Relaxed structures from a DFT study of interstitial Al at the Frank partial of interstitial type in Si (Fd-3m)

They can include metastable forms and reference structures, such as a clean host or a free molecule. Learned potentials proposed many of the starting structures, and made any amorphous part.

The defect in the dipole's cell (AlSi624, charge -1), relaxed in r2SCAN:
625
Lattice="20.0514 -20.3168 -0.0005 20.2121 20.3168 -0.0013 0 0 15.3992" pbc="T T T"
Si 25.354 -12.416 0.025
Si 18.646 -9.766 0.019
Si 14.125 -9.141 0
Si 20.893 -9.028 0.043
Si 14.142 -6.755 0.041
Si 25.565 6.843 0.039
Si 18.806 9.016 0.037
Si 25.582 9.223 0.002
Si 21.054 9.77 0.01
Si 14.339 12.384 0.031
Si 25.369 -10.078 0.067
Si 27.656 -9.559 0.116
Si 27.656 -7.185 0.139
Si 20.915 -6.68 0.084
Si 23.192 -6.007 0.11
Si 16.375 -5.893 0.069
Si 23.231 -3.636 0.148
Si 16.388 -3.516 0.122
Si 11.803 -2.804 0.121
Si 18.665 -2.742 0.134
Si 21.059 2.744 0.119
Si 23.344 3.522 0.093
Si 16.463 3.597 0.14
Si 23.35 5.912 0.051
Si 16.507 5.973 0.101
Si 9.782 6.544 0.137
Si 18.786 6.664 0.074
Si 12.049 7.12 0.126
Si 12.047 9.497 0.115
Si 14.328 10.041 0.065
Si 29.938 -6.666 0.181
Si 25.512 -2.947 0.179
Si 18.715 -0.37 0.198
Si 20.988 0.37 0.2
Si 14.175 2.887 0.17
Si 9.76 4.151 0.179
Si 29.959 -4.308 0.264
Si 25.499 -0.544 0.307
Si 14.181 0.469 0.283
Si 11.918 -0.295 0.428
Si 27.761 0.141 0.51
Si 8.289 -1.333 1.47
Si 31.331 1.338 1.481
Si 6.001 -1.133 1.593
Si 33.625 1.146 1.603
Si 19.718 -19.148 1.749
Si 35.825 -1.95 1.747
Si 33.715 -1.118 1.674
Si 5.941 1.127 1.65
Si 3.828 1.95 1.738
Si 37.781 1.978 1.731
Si 22.068 18.354 1.728
Si 17.552 -15.997 1.834
Si 6.382 -4.753 1.838
Si 8.502 -3.625 1.838
Si 31.172 3.655 1.797
Si 33.294 4.787 1.825
Si 22.12 16.015 1.828
Si 19.918 19.158 1.75
Si 24.113 -16.07 1.869
Si 19.748 -15.21 1.854
Si 26.442 -13.268 1.949
Si 13.076 -13.199 1.852
Si 19.751 -12.879 1.897
Si 15.259 -12.228 1.882
Si 21.986 -12.158 1.921
Si 15.272 -9.869 1.92
Si 10.814 -9.554 1.879
Si 17.501 -9.021 1.946
Si 10.864 -7.179 1.881
Si 33.331 -4.752 1.916
Si 35.621 -4.253 1.879
Si 26.783 3.535 1.895
Si 6.359 4.726 1.9
Si 26.759 6.015 1.907
Si 28.851 7.225 1.855
Si 22.203 9.03 1.937
Si 28.9 9.604 1.873
Si 24.422 9.913 1.918
Si 17.706 12.149 1.921
Si 24.428 12.266 1.884
Si 19.938 12.883 1.893
Si 26.613 13.241 1.86
Si 19.929 15.215 1.852
Si 28.745 -10.469 2.044
Si 22.008 -9.824 1.964
Si 24.285 -9.206 1.993
Si 24.306 -6.845 2.031
Si 17.52 -6.66 1.99
Si 12.982 -6.019 1.968
Si 19.781 -5.892 2.012
Si 12.973 -3.587 2.035
Si 24.5 2.715 2.015
Si 19.901 3.523 2.04
Si 19.93 5.888 2.002
Si 22.193 6.663 1.973
Si 15.397 6.815 2.024
Si 8.697 7.473 2.049
Si 15.417 9.178 1.991
Si 17.69 9.812 1.96
Si 13.256 13.237 1.961
Si 31.017 -7.561 2.085
Si 26.588 -6.237 2.062
Si 26.619 -3.833 2.1
Si 19.815 -3.529 2.055
Si 22.101 -2.806 2.075
Si 15.233 -2.735 2.053
Si 22.125 -0.427 2.131
Si 17.577 0.418 2.129
Si 17.611 2.793 2.066
Si 10.797 3.147 2.139
Si 13.078 3.787 2.086
Si 13.118 6.19 2.053
Si 10.968 10.392 2.056
Si 28.907 -3.238 2.189
Si 15.311 -0.342 2.181
Si 24.387 0.323 2.184
Si 10.878 0.713 2.429
Si 28.812 -0.818 2.487
Si 8.819 -0.065 3.331
Si 30.841 0.066 3.356
Si 5.019 -1.917 3.54
Si 34.616 1.937 3.548
Si 32.52 -1.593 3.597
Si 2.861 -1.157 3.645
Si 36.774 1.17 3.648
Si 7.142 1.593 3.571
Si 20.735 -18.347 3.68
Si 5.173 -4.203 3.75
Si 36.822 -1.145 3.671
Si 2.823 1.154 3.662
Si 34.497 4.232 3.742
Si 18.91 18.353 3.683
Si 20.825 -16.006 3.773
Si 23.043 -15.273 3.797
Si 16.455 -15.229 3.762
Si 23.077 -12.96 3.842
Si 16.426 -12.906 3.802
Si 18.64 -12.104 3.824
Si 11.955 -10.222 3.804
Si 14.116 -9.159 3.847
Si 9.71 -6.529 3.793
Si 9.728 -4.141 3.784
Si 32.242 -3.885 3.834
Si 7.445 3.873 3.821
Si 29.963 4.166 3.756
Si 29.988 6.563 3.775
Si 25.593 6.767 3.838
Si 32.119 7.73 3.78
Si 25.592 9.171 3.823
Si 27.746 10.259 3.795
Si 21.05 12.112 3.821
Si 27.788 12.624 3.783
Si 23.254 12.941 3.797
Si 16.617 12.951 3.846
Si 16.64 15.266 3.805
Si 23.215 15.258 3.76
Si 18.853 16.01 3.776
Si 25.358 -12.409 3.874
Si 25.375 -10.068 3.915
Si 18.649 -9.763 3.867
Si 20.898 -9.02 3.891
Si 14.136 -6.767 3.888
Si 20.924 -6.669 3.933
Si 16.371 -5.9 3.917
Si 27.904 2.797 3.899
Si 23.343 3.514 3.937
Si 23.352 5.899 3.894
Si 18.784 6.663 3.923
Si 18.804 9.015 3.887
Si 21.051 9.769 3.858
Si 14.329 10.04 3.917
Si 14.341 12.384 3.884
Si 27.661 -9.545 3.963
Si 27.659 -7.165 3.985
Si 29.928 -6.604 4.014
Si 23.204 -5.987 3.958
Si 23.247 -3.611 3.998
Si 16.387 -3.521 3.97
Si 25.533 -2.907 4.031
Si 11.802 -2.808 3.969
Si 18.665 -2.745 3.983
Si 18.716 -0.372 4.047
Si 20.991 0.368 4.046
Si 21.058 2.742 3.966
Si 14.176 2.885 4.02
Si 16.464 3.596 3.989
Si 9.759 4.149 4.029
Si 16.506 5.971 3.951
Si 9.783 6.542 3.988
Si 12.051 7.113 3.98
Si 12.051 9.486 3.972
Si 29.939 -4.214 4.075
Si 25.523 -0.483 4.139
Si 14.18 0.467 4.134
Si 11.917 -0.297 4.278
Si 27.786 0.273 4.304
Si 8.289 -1.333 5.316
Si 31.357 1.346 5.347
Si 6.001 -1.133 5.443
Si 33.712 -1.116 5.529
Si 5.939 1.127 5.501
Si 33.647 1.148 5.461
Si 19.719 -19.148 5.602
Si 35.823 -1.948 5.599
Si 3.827 1.951 5.588
Si 37.782 1.977 5.585
Si 22.068 18.355 5.582
Si 19.919 19.158 5.604
Si 24.114 -16.069 5.719
Si 17.553 -15.996 5.68
Si 19.749 -15.209 5.701
Si 13.078 -13.198 5.702
Si 19.753 -12.878 5.744
Si 15.262 -12.227 5.729
Si 10.81 -9.561 5.727
Si 10.858 -7.183 5.728
Si 6.381 -4.753 5.68
Si 35.619 -4.252 5.726
Si 8.501 -3.625 5.683
Si 31.179 3.655 5.667
Si 6.36 4.728 5.749
Si 33.298 4.79 5.676
Si 28.844 7.224 5.711
Si 28.89 9.604 5.72
Si 24.424 9.908 5.734
Si 24.429 12.263 5.713
Si 19.939 12.882 5.744
Si 26.613 13.24 5.698
Si 19.93 15.215 5.704
Si 22.12 16.016 5.682
Si 26.443 -13.266 5.797
Si 21.988 -12.154 5.769
Si 15.273 -9.869 5.769
Si 22.012 -9.82 5.813
Si 24.288 -9.198 5.841
Si 17.502 -9.02 5.794
Si 17.522 -6.658 5.838
Si 12.98 -6.025 5.816
Si 33.326 -4.741 5.761
Si 26.744 3.601 5.823
Si 19.931 5.887 5.848
Si 26.727 6.051 5.786
Si 22.196 6.661 5.816
Si 22.204 9.028 5.781
Si 15.418 9.178 5.842
Si 17.691 9.812 5.811
Si 17.707 12.149 5.773
Si 13.253 13.247 5.807
Si 28.745 -10.464 5.89
Si 31.009 -7.537 5.913
Si 24.311 -6.835 5.879
Si 26.592 -6.222 5.91
Si 19.784 -5.889 5.86
Si 26.626 -3.813 5.949
Si 12.97 -3.591 5.883
Si 19.818 -3.525 5.904
Si 22.107 -2.798 5.926
Si 15.232 -2.738 5.901
Si 24.484 2.739 5.881
Si 17.611 2.792 5.916
Si 19.902 3.521 5.89
Si 13.078 3.785 5.937
Si 13.119 6.186 5.905
Si 15.397 6.815 5.874
Si 8.697 7.476 5.897
Si 10.964 10.408 5.895
Si 28.904 -3.172 6.023
Si 22.133 -0.42 5.98
Si 15.312 -0.344 6.031
Si 24.399 0.34 6.036
Si 17.579 0.416 5.979
Si 10.796 3.146 5.988
Si 28.802 -0.723 6.332
Si 10.877 0.712 6.278
Si 8.819 -0.068 7.181
Si 30.843 0.094 7.231
Si 5.022 -1.922 7.39
Si 7.143 1.593 7.42
Si 34.618 1.943 7.411
Si 20.735 -18.348 7.532
Si 32.509 -1.584 7.451
Si 2.865 -1.158 7.496
Si 36.817 -1.144 7.524
Si 2.824 1.153 7.513
Si 36.774 1.171 7.503
Si 18.905 18.354 7.535
Si 20.824 -16.007 7.622
Si 23.042 -15.273 7.646
Si 16.462 -15.226 7.609
Si 16.432 -12.903 7.648
Si 7.573 -7.675 7.628
Si 9.71 -6.52 7.64
Si 5.177 -4.21 7.599
Si 9.726 -4.135 7.631
Si 29.968 4.19 7.617
Si 34.504 4.24 7.592
Si 29.993 6.584 7.631
Si 32.127 7.74 7.629
Si 27.742 10.283 7.638
Si 23.264 12.927 7.642
Si 23.221 15.248 7.608
Si 18.851 16.01 7.626
Si 23.076 -12.961 7.691
Si 25.357 -12.41 7.722
Si 18.645 -12.102 7.671
Si 11.958 -10.213 7.655
Si 18.651 -9.762 7.715
Si 14.119 -9.154 7.696
Si 20.899 -9.019 7.74
Si 14.137 -6.763 7.738
Si 32.24 -3.879 7.684
Si 7.445 3.874 7.671
Si 23.342 5.915 7.75
Si 25.553 6.851 7.679
Si 18.807 9.015 7.736
Si 25.574 9.228 7.662
Si 21.055 9.768 7.706
Si 21.054 12.11 7.669
Si 14.338 12.388 7.731
Si 16.615 12.953 7.696
Si 16.637 15.268 7.655
Si 25.374 -10.069 7.762
Si 27.659 -9.546 7.81
Si 27.656 -7.166 7.829
Si 20.924 -6.669 7.782
Si 29.924 -6.599 7.844
Si 23.204 -5.987 7.807
Si 16.372 -5.898 7.766
Si 23.247 -3.611 7.849
Si 16.387 -3.519 7.819
Si 11.802 -2.806 7.817
Si 18.665 -2.744 7.832
Si 21.054 2.744 7.822
Si 27.9 2.835 7.776
Si 23.335 3.525 7.805
Si 16.462 3.596 7.838
Si 16.508 5.971 7.8
Si 9.782 6.544 7.836
Si 18.787 6.663 7.772
Si 12.049 7.119 7.826
Si 12.047 9.496 7.814
Si 14.328 10.043 7.765
Si 29.936 -4.21 7.897
Si 25.533 -2.908 7.883
Si 18.722 -0.371 7.897
Si 21.001 0.369 7.901
Si 14.175 2.885 7.87
Si 9.76 4.151 7.879
Si 25.517 -0.482 7.996
Si 14.181 0.467 7.982
Si 11.917 -0.297 8.127
Si 27.763 0.293 8.193
Si 8.29 -1.334 9.168
Si 31.341 1.38 9.232
Si 6.002 -1.135 9.292
Si 33.631 1.158 9.317
Si 33.698 -1.107 9.385
Si 5.941 1.125 9.35
Si 3.829 1.951 9.437
Si 37.781 1.978 9.44
Si 22.07 18.35 9.43
Si 19.719 -19.149 9.454
Si 17.553 -15.996 9.53
Si 6.383 -4.756 9.533
Si 8.503 -3.627 9.535
Si 35.811 -1.942 9.451
Si 31.187 3.706 9.533
Si 33.313 4.809 9.525
Si 22.124 16.009 9.53
Si 19.921 19.157 9.453
Si 24.113 -16.069 9.569
Si 19.749 -15.21 9.55
Si 26.442 -13.266 9.647
Si 13.092 -13.178 9.55
Si 19.75 -12.88 9.594
Si 15.274 -12.218 9.576
Si 21.985 -12.158 9.618
Si 15.278 -9.86 9.618
Si 10.815 -9.537 9.576
Si 17.505 -9.017 9.642
Si 10.86 -7.167 9.575
Si 33.323 -4.741 9.61
Si 35.615 -4.247 9.576
Si 26.688 3.743 9.59
Si 6.359 4.728 9.599
Si 26.702 6.146 9.596
Si 28.849 7.274 9.555
Si 22.203 9.035 9.634
Si 28.889 9.64 9.562
Si 24.425 9.911 9.601
Si 17.708 12.15 9.622
Si 24.43 12.264 9.572
Si 19.941 12.881 9.593
Si 26.616 13.238 9.554
Si 19.93 15.214 9.553
Si 28.744 -10.464 9.738
Si 22.007 -9.825 9.662
Si 24.284 -9.207 9.689
Si 24.303 -6.847 9.728
Si 17.522 -6.656 9.687
Si 12.984 -6.014 9.665
Si 19.783 -5.891 9.709
Si 12.973 -3.584 9.732
Si 24.487 2.743 9.744
Si 19.896 3.525 9.742
Si 19.929 5.89 9.7
Si 22.19 6.671 9.673
Si 15.398 6.816 9.722
Si 8.697 7.477 9.746
Si 15.418 9.179 9.689
Si 17.692 9.813 9.66
Si 10.962 10.413 9.74
Si 13.251 13.247 9.655
Si 31.005 -7.531 9.753
Si 26.586 -6.237 9.757
Si 26.62 -3.835 9.796
Si 19.816 -3.525 9.752
Si 22.103 -2.806 9.777
Si 15.235 -2.734 9.751
Si 22.141 -0.423 9.838
Si 17.581 0.418 9.828
Si 17.608 2.794 9.765
Si 10.797 3.147 9.838
Si 13.078 3.787 9.786
Si 13.118 6.19 9.752
Si 28.911 -3.217 9.851
Si 15.313 -0.342 9.88
Si 24.415 0.328 9.907
Si 10.877 0.713 10.127
Si 28.787 -0.809 10.191
Si 8.82 -0.067 11.03
Si 30.803 0.066 11.066
Si 5.023 -1.922 11.24
Si 32.491 -1.592 11.302
Si 2.866 -1.16 11.345
Si 7.143 1.593 11.269
Si 34.607 1.947 11.264
Si 20.738 -18.348 11.381
Si 36.816 -1.142 11.372
Si 2.826 1.152 11.362
Si 36.766 1.172 11.357
Si 34.505 4.244 11.445
Si 18.905 18.354 11.383
Si 20.822 -16.007 11.472
Si 23.041 -15.274 11.496
Si 16.462 -15.227 11.46
Si 23.073 -12.963 11.541
Si 16.427 -12.905 11.502
Si 18.638 -12.11 11.522
Si 11.988 -10.141 11.506
Si 14.143 -9.117 11.547
Si 7.578 -7.68 11.485
Si 9.713 -6.521 11.495
Si 5.178 -4.21 11.451
Si 9.73 -4.136 11.484
Si 32.239 -3.89 11.536
Si 27.946 3.504 11.51
Si 7.445 3.874 11.52
Si 30.068 4.475 11.463
Si 30.077 6.782 11.478
Si 32.193 7.845 11.479
Si 25.585 9.216 11.528
Si 27.748 10.277 11.5
Si 21.054 12.112 11.521
Si 23.264 12.928 11.498
Si 16.614 12.955 11.545
Si 23.221 15.248 11.461
Si 16.635 15.271 11.503
Si 18.851 16.01 11.474
Si 25.355 -12.412 11.572
Si 25.37 -10.073 11.613
Si 18.64 -9.772 11.566
Si 20.885 -9.039 11.59
Si 14.149 -6.738 11.589
Si 20.902 -6.696 11.633
Si 16.382 -5.885 11.617
Si 23.323 3.535 11.649
Si 23.344 5.919 11.601
Si 18.786 6.664 11.624
Si 25.566 6.83 11.555
Si 18.807 9.016 11.587
Si 21.055 9.77 11.56
Si 14.328 10.042 11.613
Si 14.338 12.386 11.578
Si 27.657 -9.552 11.66
Si 27.653 -7.175 11.68
Si 29.924 -6.615 11.696
Si 23.174 -6.035 11.659
Si 29.938 -4.233 11.75
Si 23.2 -3.677 11.699
Si 16.392 -3.51 11.67
Si 25.469 -3.01 11.734
Si 11.804 -2.805 11.669
Si 18.669 -2.739 11.682
Si 18.722 -0.368 11.746
Si 20.997 0.371 11.75
Si 21.049 2.745 11.669
Si 14.175 2.886 11.719
Si 16.463 3.597 11.689
Si 9.759 4.151 11.728
Si 16.507 5.973 11.65
Si 9.782 6.545 11.686
Si 12.049 7.121 11.674
Si 12.046 9.498 11.66
Si 14.181 0.469 11.832
Si 25.413 -0.633 11.881
Si 11.918 -0.295 11.976
Si 27.691 -0.314 12.182
Al 28.672 1.758 12.938
Si 8.291 -1.334 13.018
Si 6.003 -1.135 13.142
Si 31.274 1.383 13.075
Si 33.687 -1.114 13.23
Si 5.942 1.125 13.2
Si 33.602 1.152 13.157
Si 19.721 -19.15 13.301
Si 35.807 -1.938 13.296
Si 3.83 1.95 13.286
Si 37.784 1.977 13.287
Si 22.071 18.351 13.279
Si 19.922 19.157 13.301
Si 24.113 -16.069 13.418
Si 17.55 -15.998 13.382
Si 19.746 -15.213 13.402
Si 13.103 -13.152 13.407
Si 19.746 -12.883 13.445
Si 15.281 -12.204 13.434
Si 10.818 -9.533 13.434
Si 10.864 -7.165 13.434
Si 6.385 -4.757 13.385
Si 35.614 -4.245 13.426
Si 8.504 -3.627 13.387
Si 31.209 3.738 13.365
Si 6.359 4.728 13.449
Si 33.33 4.84 13.376
Si 28.858 7.288 13.421
Si 28.894 9.647 13.435
Si 24.434 12.26 13.427
Si 19.939 12.883 13.444
Si 26.618 13.236 13.408
Si 19.93 15.215 13.403
Si 22.123 16.01 13.381
Si 26.442 -13.267 13.497
Si 21.981 -12.164 13.47
Si 15.283 -9.85 13.472
Si 22.001 -9.832 13.513
Si 24.277 -9.22 13.543
Si 17.509 -9.011 13.496
Si 17.524 -6.651 13.54
Si 12.986 -6.011 13.519
Si 33.325 -4.751 13.46
Si 26.69 3.791 13.519
Si 26.708 6.164 13.51
Si 22.193 6.669 13.526
Si 22.206 9.033 13.487
Si 15.417 9.179 13.539
Si 17.691 9.813 13.509
Si 24.43 9.905 13.46
Si 17.706 12.15 13.471
Si 13.254 13.239 13.505
Si 28.744 -10.466 13.589
Si 31.009 -7.54 13.609
Si 24.294 -6.864 13.583
Si 26.576 -6.265 13.615
Si 19.783 -5.889 13.562
Si 12.974 -3.582 13.585
Si 19.816 -3.523 13.605
Si 22.102 -2.805 13.626
Si 15.236 -2.732 13.602
Si 17.609 2.795 13.617
Si 24.501 2.759 13.558
Si 19.899 3.525 13.593
Si 13.078 3.788 13.635
Si 19.931 5.89 13.551
Si 13.117 6.192 13.602
Si 15.397 6.816 13.573
Si 8.696 7.475 13.596
Si 10.963 10.406 13.591
Si 26.605 -3.873 13.655
Si 22.13 -0.418 13.688
Si 15.313 -0.34 13.73
Si 17.579 0.419 13.677
Si 10.797 3.147 13.688
Si 28.923 -3.386 13.782
Si 24.396 0.336 13.757
Si 10.877 0.713 13.978
Si 28.796 -1.061 14.161
Si 8.82 -0.067 14.881
Si 30.807 0.02 14.909
Si 5.023 -1.922 15.089
Si 7.144 1.593 15.119
Si 34.603 1.946 15.096
Si 20.739 -18.349 15.229
Si 32.507 -1.614 15.157
Si 2.866 -1.158 15.194
Si 36.816 -1.142 15.218
Si 2.827 1.153 15.211
Si 36.762 1.172 15.196
Si 18.905 18.355 15.229
Si 20.822 -16.008 15.323
Si 23.04 -15.276 15.347
Si 16.461 -15.227 15.314
Si 7.577 -7.676 15.343
Si 9.712 -6.518 15.349
Si 5.178 -4.21 15.301
Si 9.73 -4.135 15.336
Si 27.998 2.756 15.301
Si 29.961 4.238 15.296
Si 34.503 4.243 15.294
Si 30.019 6.61 15.321
Si 32.137 7.766 15.329
Si 23.263 12.928 15.35
Si 23.221 15.248 15.311
Si 18.85 16.011 15.324
Si 23.073 -12.965 15.392
Si 16.429 -12.904 15.355
Si 18.641 -12.106 15.376
Si 11.97 -10.197 15.356
Si 32.245 -3.909 15.39
Si 7.445 3.874 15.37
Si 27.745 10.284 15.362
Si 21.053 12.111 15.371
Si 16.614 12.953 15.394
Si 16.636 15.269 15.351
